Relaxed surfaces of TcSb3K3BaF24 (Pmm2)

Miller indices refer to the conventional cell with roughly a = 7.4 Å, b = 7.3 Å, c = 9.6 Å. A slab's termination, or an adsorbate's site, needn't be the most stable one. Unless it was free, the lattice is the bulk crystal's, which may come from another functional.

A (001) slab (2 Ba, 48 F, 6 K, 6 Sb and 2 Tc atoms, net moment 5.9 μB), relaxed in r2SCAN with the first 34 atoms held:
64
Lattice="7.2471 0 0 0 7.5105 0 0 0 35.359" pbc="T T F"
Ba 0 3.755 13.099
K 3.624 0 13.319
F 0 1.432 14.1
F 3.624 2.445 14.053
F 3.624 5.065 14.053
F 0 6.079 14.1
F 1.947 0 15.447
F 5.301 0 15.447
F 1.712 3.755 15.358
Sb 3.624 3.755 15.41
F 5.535 3.755 15.358
Tc 0 0 15.467
F 3.624 2.427 16.737
F 3.624 5.083 16.737
F 0 1.379 16.797
F 0 6.131 16.797
K 3.624 0 17.682
K 0 3.755 17.677
F 2.257 3.755 18.943
F 4.99 3.755 18.943
F 1.338 0 19.136
F 5.909 0 19.136
Sb 3.624 3.755 20.24
F 3.624 1.872 20.276
F 3.624 5.639 20.276
Sb 0 0 20.46
F 0 1.917 20.534
F 0 5.593 20.534
F 2.291 3.755 21.609
F 4.956 3.755 21.609
F 1.362 0 21.77
F 5.885 0 21.77
Ba 0 3.755 22.881
K 3.624 0 23.101
K 3.624 0 8.562
F 2.296 3.755 9.004
F 4.951 3.755 9.004
F 1.274 0 9.318
F 5.973 0 9.318
Sb 3.624 3.755 10.346
F 3.624 1.846 10.396
F 3.624 5.664 10.396
Sb 0 0 10.733
F 0 1.902 10.808
F 0 5.608 10.808
F 2.284 3.755 11.71
F 4.963 3.755 11.71
F 1.42 0 11.973
F 5.827 0 11.973
F 0 1.437 23.824
F 0 6.074 23.824
F 3.624 2.456 23.854
F 3.624 5.054 23.854
F 1.91 0 25.091
F 5.337 0 25.091
F 1.699 3.755 25.139
F 5.548 3.755 25.139
Tc 0 0 25.186
Sb 3.624 3.755 25.229
F 0 1.366 26.533
F 0 6.144 26.533
F 3.624 2.446 26.562
F 3.624 5.065 26.562
K 0 3.755 27.231

A (001) slab (2 Ba, 48 F, 6 K, 6 Sb and 2 Tc atoms, net moment 6 μB), relaxed in r2SCAN with the first 32 atoms held:
64
Lattice="7.2471 0 0 0 7.5105 0 0 0 34.1023" pbc="T T F"
F 0 1.432 12.839
F 3.624 2.445 12.792
F 3.624 5.065 12.792
F 0 6.079 12.839
F 1.712 3.755 14.097
Sb 3.624 3.755 14.149
F 5.535 3.755 14.097
Tc 0 0 14.206
F 1.947 0 14.186
F 5.301 0 14.186
F 0 1.379 15.536
F 3.624 2.427 15.476
F 3.624 5.083 15.476
F 0 6.131 15.536
K 3.624 0 16.421
K 0 3.755 16.416
F 2.257 3.755 17.682
F 4.99 3.755 17.682
F 1.338 0 17.874
F 5.909 0 17.874
F 3.624 1.872 19.015
Sb 3.624 3.755 18.979
F 3.624 5.639 19.015
Sb 0 0 19.199
F 0 1.917 19.273
F 0 5.593 19.273
F 2.291 3.755 20.348
F 4.956 3.755 20.348
F 1.362 0 20.509
F 5.885 0 20.509
Ba 0 3.755 21.62
K 3.624 0 21.84
F 2.226 3.755 7.896
F 5.021 3.755 7.896
F 1.365 0 8.044
F 5.882 0 8.044
Sb 3.624 3.755 9.117
Sb 0 0 9.297
F 3.624 1.877 9.33
F 3.624 5.633 9.33
F 0 1.916 9.487
F 0 5.594 9.487
F 2.334 3.755 10.576
F 4.913 3.755 10.576
F 1.282 0 10.714
F 5.965 0 10.714
K 3.624 0 11.375
Ba 0 3.755 11.433
F 3.624 2.369 22.704
F 3.624 5.141 22.704
F 0 1.419 22.753
F 0 6.091 22.753
F 1.625 3.755 23.939
F 5.622 3.755 23.939
Tc 0 0 24.087
F 1.938 0 24.053
F 5.309 0 24.053
Sb 3.624 3.755 24.059
F 0 1.312 25.524
F 0 6.198 25.524
F 3.624 2.456 25.573
F 3.624 5.054 25.573
K 3.624 0 25.887
K 0 3.755 25.901

A (112) slab (3 Ba, 72 F, 9 K, 9 Sb and 3 Tc atoms, net moment 9 μB), relaxed in r2SCAN with the first 36 atoms held:
96
Lattice="10.4369 0 0 0.3725 14.2993 0 0 0 26.3403" pbc="T T F"
F 6.35 0.729 11.305
F 1.129 3.519 11.518
F 6.435 3.613 11.495
F 4.642 10.722 11.467
F 9.88 10.839 11.622
F 4.053 4.831 12.199
F 9.296 4.752 12.152
F 6.946 11.87 12.218
F 1.752 12.065 12.39
F 9.68 2.192 12.763
F 6.54 9.288 12.813
F 4.374 2.163 12.855
F 1.302 9.434 12.94
K 2.889 7.24 13.004
K 8.107 7.237 13.001
Sb 0.186 3.784 13.131
Sb 5.591 10.892 13.086
Ba 2.702 0.301 13.229
Tc 5.405 3.823 13.172
Sb 0.373 11.042 13.246
K 7.921 0.452 13.389
F 4.666 12.528 13.429
F 1.142 5.364 13.468
F 6.397 5.432 13.488
F 9.864 12.654 13.532
F 1.513 2.746 14.034
F 4.236 9.963 14.007
F 6.756 2.788 14.116
F 9.43 10.122 14.212
F 9.667 4.019 14.729
F 6.516 11.129 14.741
F 4.412 4.035 14.798
F 1.318 11.224 14.873
F 9.674 6.918 15.035
F 6.534 14.015 15.086
F 1.403 14.109 15.062
F 10.169 0.369 7.63
F 6.77 7.255 7.912
F 4.387 0.464 8.099
F 9.749 8.006 8.121
F 1.791 6.659 8.302
F 4.454 8.571 8.538
F 6.712 1.706 8.877
F 1.672 1.663 8.986
F 4.862 5.857 9.038
F 1.879 13.218 9.084
K 8.985 10.18 9.331
F 6.571 13.311 9.314
Sb 0.345 0.392 9.396
F 10.039 5.502 9.357
Sb 5.719 7.501 9.446
K 3.074 10.812 9.406
Tc 0.445 7.298 9.501
F 1.218 9.085 9.633
Sb 5.336 0.638 9.704
Ba 8.046 4.015 9.696
K 2.755 4.467 9.733
F 9.595 1.862 9.79
F 6.691 9.068 9.885
F 9.811 13.489 9.945
F 4.435 2.272 10.032
F 6.996 6.444 10.432
F 4.343 14.038 10.717
F 9.525 7.878 10.795
F 1.569 6.588 10.927
F 4.701 7.677 11.026
F 0.949 0.457 11.216
F 1.63 8.033 15.397
F 4.605 7.244 15.52
F 7.083 8.307 15.466
F 3.908 0.929 15.737
F 9.091 1.042 15.766
F 4.503 12.629 16.203
F 1.286 5.499 16.264
F 9.661 12.596 16.278
K 7.85 3.296 16.446
K 2.648 3.26 16.511
Sb 0.393 7.15 16.531
F 6.677 5.949 16.748
Ba 8.145 10.689 16.665
Sb 5.54 14.139 16.696
Tc 10.749 14.209 16.729
Sb 5.889 7.66 16.826
F 10.006 8.871 16.852
F 5.226 9.469 16.908
K 2.787 10.745 16.895
F 6.153 1.381 17.16
F 0.957 1.484 17.169
F 6.778 12.919 17.494
F 1.565 12.982 17.545
F 9.561 6.293 17.614
F 1.508 7.556 17.99
F 7.229 8.327 18.021
F 4.772 7.155 18.234
F 4.203 0.01 18.284
F 9.336 0.055 18.296

A (101) slab (2 Ba, 48 F, 6 K, 6 Sb and 2 Tc atoms, net moment 6 μB), relaxed in r2SCAN with the first 24 atoms held:
64
Lattice="7.5105 0 0 0 12.1738 0 0 0 28.1527" pbc="T T F"
F 3.755 4.266 12.289
Sb 3.755 6.159 12.544
F 1.872 6.131 12.566
F 5.639 6.131 12.566
Tc 0 12.151 12.615
F 3.755 8.015 12.87
F 1.379 11.082 13.407
F 6.131 11.082 13.407
F 0 8.407 13.723
F 3.755 1.084 13.926
K 3.755 10.375 13.93
F 0 1.152 14.167
K 0 3.86 14.248
F 3.755 5.852 14.43
F 2.445 3.271 14.684
F 5.065 3.271 14.684
F 0 6.276 15.272
Sb 3.755 2.18 15.492
Sb 0 8.14 15.587
F 1.917 8.08 15.631
F 5.593 8.08 15.631
F 0 10 15.874
F 2.427 1.114 16.282
F 5.083 1.114 16.282
F 3.755 10.187 7.642
F 0 4.113 7.92
K 0 11.659 8.703
F 2.486 11.989 9.18
F 5.024 11.989 9.18
F 0 1.916 9.359
Sb 3.755 10.582 9.473
F 1.91 3.652 9.832
F 5.6 3.652 9.832
Sb 0 3.776 9.761
F 2.353 9.364 9.792
F 5.158 9.364 9.792
F 0 5.647 10.056
F 3.755 6.452 10.693
F 0 10.908 11.079
Ba 3.755 1.89 11.2
K 0 8.093 11.233
F 3.755 11.13 11.293
F 0 3.525 11.629
F 1.427 1.048 11.75
F 6.083 1.048 11.75
F 3.755 10.7 16.513
F 0 3.073 16.685
K 0 0.329 17.02
F 3.755 3.378 16.983
Ba 3.755 6.301 17.036
F 0 7.85 17.434
F 1.492 5.251 17.634
F 6.019 5.251 17.634
F 3.755 8.646 18.189
Tc 0 4.126 18.343
F 1.87 10.613 18.335
F 5.64 10.613 18.335
Sb 3.755 10.564 18.409
F 3.755 0.276 18.658
F 1.362 2.936 19.022
F 6.149 2.936 19.022
K 3.755 2.582 19.697
F 0 5.121 19.947
F 3.755 10.31 20.262

A (010) slab (2 Ba, 48 F, 6 K, 6 Sb and 2 Tc atoms, net moment 5.7 μB), relaxed in r2SCAN with the first 29 atoms held:
64
Lattice="7.2471 0 0 0 9.7817 0 0 0 30.8665" pbc="T T F"
F 0 1.358 12.159
Tc 0 0.028 13.539
F 1.947 0.008 13.539
F 5.301 0.008 13.539
K 3.624 2.243 13.539
F 1.338 3.696 13.539
F 5.909 3.696 13.539
Sb 0 5.021 13.539
F 1.362 6.331 13.539
F 5.885 6.331 13.539
K 3.624 7.662 13.539
F 0 1.358 14.918
F 0 8.442 14.971
F 3.624 4.837 15.411
F 0 5.095 15.456
F 3.624 1.298 15.966
F 3.624 8.395 15.984
K 0 2.238 17.294
F 2.257 3.504 17.294
F 4.99 3.504 17.294
Sb 3.624 4.801 17.294
F 2.291 6.17 17.294
F 4.956 6.17 17.294
Ba 0 7.442 17.294
F 1.712 9.701 17.294
F 5.535 9.701 17.294
Sb 3.624 9.753 17.294
F 3.624 1.298 18.622
F 3.624 8.395 18.604
F 3.624 4.525 7.671
F 3.624 8.233 8.143
F 3.624 1.14 8.248
F 2.23 5.996 9.41
F 5.017 5.996 9.41
Sb 3.624 4.659 9.537
F 1.655 9.457 9.525
Sb 3.624 9.529 9.523
F 5.592 9.457 9.525
F 2.236 3.368 9.684
F 5.011 3.368 9.684
K 0 1.995 9.805
Ba 0 7.288 10.004
F 3.624 8.127 10.835
F 3.624 1.021 10.931
F 3.624 4.897 11.409
F 0 5.106 11.601
F 0 8.429 12.098
F 0 5.118 18.859
F 3.624 4.854 19.165
F 0 1.159 19.511
F 0 8.311 19.605
F 1.353 3.525 20.52
F 5.894 3.525 20.52
Sb 0 4.827 20.777
F 1.375 6.131 20.888
F 5.872 6.131 20.888
Tc 0 9.722 21.004
F 1.96 9.716 20.987
F 5.287 9.716 20.987
K 3.624 2.062 21.126
K 3.624 7.636 21.184
F 0 1.35 22.232
F 0 8.408 22.347
F 0 4.586 22.628

A (110) slab (4 Ba, 96 F, 12 K, 12 Sb and 4 Tc atoms, net moment 12 μB), relaxed in r2SCAN with the first 56 atoms held:
128
Lattice="10.4369 0 0 0 19.5634 0 0 0 26.2302" pbc="T T F"
F 6.161 1.386 11.417
F 6.174 8.484 11.43
F 6.161 11.168 11.417
F 6.174 18.266 11.43
F 1.03 1.339 11.502
F 9.491 3.451 11.488
F 4.293 3.612 11.466
F 9.507 6.085 11.471
F 4.27 6.278 11.491
F 0.993 8.423 11.465
F 1.03 11.121 11.502
F 9.491 13.232 11.488
F 4.293 13.394 11.466
F 9.507 15.867 11.471
F 4.27 16.06 11.491
F 0.993 18.205 11.465
F 1.38 4.686 11.839
F 6.574 4.945 11.815
F 1.38 14.468 11.839
F 6.574 14.727 11.815
F 3.891 0.081 11.883
F 9.085 9.774 11.908
F 3.891 9.862 11.883
F 9.085 19.555 11.908
K 7.921 2.12 13.115
Ba 2.702 2.34 13.115
K 2.702 7.544 13.115
K 7.921 7.539 13.115
K 7.921 11.901 13.115
Ba 2.702 12.122 13.115
K 2.702 17.325 13.115
K 7.921 17.321 13.115
F 1.513 0.081 14.347
F 6.756 9.774 14.322
F 1.513 9.862 14.347
F 6.756 19.555 14.322
F 4.025 4.686 14.391
F 9.268 4.945 14.415
F 4.025 14.468 14.391
F 9.268 14.727 14.415
F 4.374 1.339 14.728
F 6.35 3.451 14.743
F 1.135 6.278 14.739
F 4.374 11.121 14.728
F 6.35 13.232 14.743
F 1.135 16.06 14.739
F 9.68 1.386 14.813
F 1.111 3.612 14.764
F 6.334 6.085 14.76
F 4.412 8.423 14.765
F 9.667 8.484 14.801
F 9.68 11.168 14.813
F 1.111 13.394 14.764
F 6.334 15.867 14.76
F 4.412 18.205 14.765
F 9.667 18.266 14.801
K 2.203 1.768 8.134
K 7.718 7.924 8.191
K 2.228 7.872 8.43
F 10.12 1.335 9.033
F 6.474 0.076 9.113
F 6.479 9.816 9.089
F 1.34 9.94 9.106
F 9.061 4.61 9.23
F 3.821 5.032 9.214
F 9.089 14.568 9.158
F 3.852 14.767 9.193
F 1.58 19.297 9.251
F 6.021 3.673 9.413
F 0.887 6.063 9.447
F 0.995 3.518 9.542
F 6.201 6.237 9.492
F 9.675 8.317 9.453
F 4.154 11.044 9.543
F 9.324 10.99 9.518
F 6.144 13.4 9.535
F 4.167 18.288 9.507
F 9.362 18.415 9.459
F 4.286 1.392 9.604
Ba 7.971 2.077 9.608
F 4.334 8.39 9.613
F 0.965 13.207 9.555
F 0.974 15.921 9.629
F 6.156 16.155 9.577
Sb 5.238 14.763 10.443
Sb 0.032 4.804 10.541
Sb 5.193 5.006 10.522
Sb 5.212 9.848 10.494
Tc 10.432 9.82 10.49
Sb 0.003 14.541 10.451
Tc 0.11 19.464 10.464
Sb 5.149 19.497 10.494
Tc 5.41 0.039 15.74
Sb 0.192 0.066 15.736
Sb 0.256 9.716 15.737
Sb 5.372 14.586 15.689
Sb 0.211 14.788 15.708
Sb 5.402 4.759 15.779
Sb 0.166 4.981 15.787
Tc 5.295 9.682 15.767
F 4.431 6.14 16.601
F 1.119 11.173 16.626
Ba 7.87 11.858 16.622
F 1.071 18.172 16.618
F 6.517 1.208 16.712
F 1.25 1.263 16.687
F 4.44 3.425 16.675
F 9.698 3.618 16.695
F 9.686 6.373 16.653
F 1.238 8.507 16.724
F 4.41 13.3 16.688
F 9.641 16.019 16.738
F 6.479 8.633 16.771
F 9.82 13.455 16.817
F 4.518 15.844 16.783
F 6.166 18.098 16.777
F 1.552 4.986 17.038
F 3.825 9.515 16.98
F 6.781 14.392 17
F 1.583 14.814 17.016
F 9.363 0.034 17.141
F 4.065 0.158 17.124
F 6.752 4.786 17.072
F 9.368 9.858 17.117
F 5.721 11.117 17.197
K 3.177 17.654 17.8
K 8.124 17.705 18.039
K 3.202 11.55 18.096
